Relaxed structures from a DFT study of SiMe3(OH) adsorbed on a free monolayer of MoS2

They can include metastable forms and reference structures, such as a clean host or a free molecule. Learned potentials proposed many of the starting structures, and made any amorphous part.

A slab (C3H10Mo16OS32Si), relaxed in r2SCAN+rVV10 with the first atom held:
63
Lattice="12.6927 0 0 -6.3464 10.9922 0 0 0 24" pbc="T T F"
S 1.587 0.916 5
S 4.76 0.916 4.998
S 7.934 0.916 5.001
S 11.105 0.915 5.001
S -0.001 3.665 5.001
S 3.174 3.664 5.001
S 6.346 3.665 5.002
S 9.519 3.664 5.003
S -1.587 6.412 5.002
S 1.587 6.413 5.001
S 4.76 6.412 5.003
S 7.932 6.412 5.002
S -3.174 9.161 5.002
S 0.001 9.16 5
S 3.174 9.16 5.002
S 6.346 9.16 5.002
Mo 0 1.832 6.554
Mo 3.174 1.831 6.557
Mo 6.346 1.831 6.554
Mo 9.519 1.832 6.557
Mo -1.587 4.58 6.558
Mo 1.587 4.58 6.555
Mo 4.76 4.58 6.558
Mo 7.932 4.58 6.558
Mo -3.173 7.328 6.556
Mo 0 7.328 6.556
Mo 3.173 7.328 6.557
Mo 6.347 7.328 6.558
Mo -4.761 10.078 6.557
Mo -1.585 10.078 6.554
Mo 1.587 10.076 6.556
Mo 4.76 10.076 6.557
S 1.586 0.919 8.11
S 4.762 0.917 8.109
S 7.931 0.916 8.112
S 11.107 0.916 8.113
S 0.001 3.663 8.111
S 3.172 3.663 8.112
S 6.346 3.662 8.113
S 9.519 3.664 8.113
S -1.587 6.413 8.112
S 1.586 6.412 8.111
S 4.76 6.412 8.113
S 7.933 6.412 8.113
S -3.172 9.161 8.11
S 0.001 9.161 8.111
S 3.173 9.161 8.112
S 6.346 9.16 8.113
H -4.667 10.049 10.601
H -1.642 10.049 10.597
O 3.304 1.774 10.904
H 2.583 2.407 10.908
C -4.688 10.478 11.605
C -1.618 10.472 11.605
H 0.755 0.096 11.685
H 5.628 0.094 11.687
Si 3.2 0.482 11.945
H -1.525 9.641 12.309
H -4.787 9.652 12.315
C 3.175 1.091 13.709
H 2.3 1.716 13.904
H 4.064 1.684 13.933
H 3.143 0.257 14.415

A slab (C3H10Mo16OS32Si), relaxed in r2SCAN+rVV10 with the first atom held:
63
Lattice="12.6927 0 0 -6.3464 10.9922 0 0 0 24" pbc="T T F"
S 1.587 0.916 5
S 4.763 0.916 4.997
S 7.934 0.916 4.998
S 11.108 0.915 4.999
S 0.001 3.663 4.999
S 3.176 3.664 4.998
S 6.348 3.664 4.999
S 9.521 3.664 4.999
S -1.585 6.411 4.999
S 1.588 6.411 4.999
S 4.762 6.411 4.998
S 7.935 6.411 4.998
S -3.171 9.158 4.996
S 0.002 9.159 4.998
S 3.175 9.159 4.998
S 6.348 9.158 4.997
Mo -0.001 1.833 6.555
Mo 3.178 1.833 6.553
Mo 6.348 1.831 6.554
Mo 9.52 1.832 6.553
Mo -1.585 4.58 6.554
Mo 1.589 4.579 6.554
Mo 4.762 4.58 6.555
Mo 7.935 4.58 6.555
Mo -3.172 7.327 6.554
Mo 0.002 7.327 6.554
Mo 3.175 7.327 6.554
Mo 6.348 7.327 6.553
Mo -4.758 10.072 6.551
Mo -1.585 10.075 6.552
Mo 1.588 10.075 6.553
Mo 4.762 10.074 6.554
S 1.591 0.916 8.103
S 4.762 0.914 8.109
S 7.934 0.915 8.11
S 11.105 0.916 8.108
S 0.001 3.666 8.11
S 3.176 3.663 8.11
S 6.348 3.663 8.11
S 9.521 3.663 8.11
S -1.585 6.412 8.11
S 1.588 6.411 8.109
S 4.762 6.412 8.11
S 7.934 6.412 8.11
S -3.17 9.159 8.108
S 0.001 9.16 8.108
S 3.174 9.158 8.109
S 6.349 9.157 8.108
H -4.588 10.658 10.304
H 4.763 10.17 10.526
H -0.133 1.837 10.671
O -4.766 10.213 11.136
C 5.073 9.907 11.54
H 5.204 8.823 11.577
C 0.103 1.632 11.719
H 1.015 2.18 11.968
Si -6.046 10.791 12.02
H 4.25 10.169 12.212
H -0.711 2.047 12.319
C -5.629 10.429 13.795
H 7.236 9.36 13.941
H -4.723 10.956 14.1
H 6.255 10.73 14.465

A slab (C3H10Mo16OS32Si), relaxed in r2SCAN+rVV10 with the first atom held:
63
Lattice="12.6927 0 0 -6.3464 10.9922 0 0 0 24" pbc="T T F"
S 1.587 0.916 5
S 4.761 0.917 5
S 7.934 0.917 5.001
S 11.107 0.917 5
S 0 3.665 5.001
S 3.174 3.666 5.001
S 6.348 3.665 5.002
S 9.521 3.665 5.002
S -1.585 6.412 5.002
S 1.588 6.413 5.001
S 4.761 6.414 5.001
S 7.934 6.413 5.002
S -3.173 9.161 5.003
S 0.002 9.161 5.001
S 3.174 9.161 5.001
S 6.348 9.162 5
Mo 0.001 1.833 6.555
Mo 3.174 1.833 6.555
Mo 6.348 1.833 6.556
Mo 9.521 1.833 6.556
Mo -1.586 4.581 6.557
Mo 1.587 4.581 6.556
Mo 4.761 4.581 6.556
Mo 7.934 4.581 6.558
Mo -3.172 7.328 6.556
Mo 0.001 7.329 6.557
Mo 3.174 7.329 6.557
Mo 6.347 7.331 6.556
Mo -4.761 10.077 6.559
Mo -1.585 10.077 6.556
Mo 1.588 10.077 6.557
Mo 4.762 10.076 6.555
S 1.587 0.918 8.108
S 4.761 0.916 8.111
S 7.934 0.917 8.112
S 11.107 0.915 8.111
S 0.002 3.664 8.112
S 3.174 3.666 8.111
S 6.347 3.665 8.113
S 9.521 3.664 8.113
S -1.585 6.413 8.113
S 1.588 6.413 8.112
S 4.761 6.414 8.112
S 7.933 6.414 8.113
S -3.171 9.161 8.11
S 0.001 9.161 8.112
S 3.176 9.161 8.112
S 6.346 9.162 8.114
H 0.068 1.798 10.649
H 3.107 1.932 10.603
H -3.939 9.615 10.808
O -4.734 10.142 10.91
C 3.151 1.509 11.61
H 11.909 0.697 11.732
H 4.084 0.945 11.691
C 0.08 1.362 11.65
Si 1.663 0.436 11.959
H 3.21 2.341 12.316
H -0.052 2.174 12.368
C -4.606 10.81 13.718
H -5.459 10.167 13.944
H -3.696 10.232 13.897
H 1.734 0.646 14.431

A slab (C3H10Mo16OS32Si), relaxed in r2SCAN+rVV10 with the first atom held:
63
Lattice="12.6927 0 0 -6.3464 10.9922 0 0 0 24" pbc="T T F"
S 1.587 0.916 5
S 4.759 0.918 5
S 7.931 0.918 4.999
S 11.104 0.918 4.997
S -0.002 3.667 4.999
S 3.173 3.667 4.998
S 6.346 3.666 5
S 9.518 3.667 5
S -1.589 6.414 5
S 1.585 6.415 4.999
S 4.759 6.414 4.999
S 7.932 6.414 5
S -3.175 9.162 5.001
S -0.002 9.162 5
S 3.172 9.162 4.998
S 6.346 9.162 4.999
Mo -0.003 1.833 6.552
Mo 3.174 1.836 6.554
Mo 6.346 1.834 6.555
Mo 9.519 1.834 6.554
Mo -1.59 4.582 6.556
Mo 1.587 4.583 6.553
Mo 4.759 4.583 6.555
Mo 7.932 4.582 6.556
Mo -3.174 7.33 6.556
Mo -0.001 7.33 6.555
Mo 3.172 7.33 6.554
Mo 6.345 7.33 6.555
Mo -4.761 10.076 6.557
Mo -1.588 10.079 6.555
Mo 1.585 10.079 6.555
Mo 4.759 10.079 6.553
S 1.586 0.92 8.105
S 4.759 0.918 8.111
S 7.933 0.918 8.111
S 11.103 0.916 8.109
S 0 3.667 8.107
S 3.173 3.668 8.11
S 6.345 3.666 8.111
S 9.518 3.665 8.112
S -1.588 6.414 8.111
S 1.586 6.414 8.11
S 4.759 6.415 8.11
S 7.931 6.414 8.112
S -3.173 9.161 8.112
S -0.001 9.162 8.111
S 3.173 9.163 8.11
S 6.342 9.161 8.11
H 0.176 2.193 10.311
H -4.692 10.193 10.513
H 3.103 1.87 10.67
O -0.037 1.863 11.186
C -5.042 10.303 11.542
H 6.681 9.803 11.618
C 2.805 1.961 11.718
Si 1.173 1.108 12.034
H 2.751 3.026 11.957
H -4.338 9.767 12.185
H 3.604 1.523 12.321
C 0.664 1.238 13.817
H -0.317 0.784 13.971
H 0.602 2.281 14.134
H 1.374 0.727 14.471
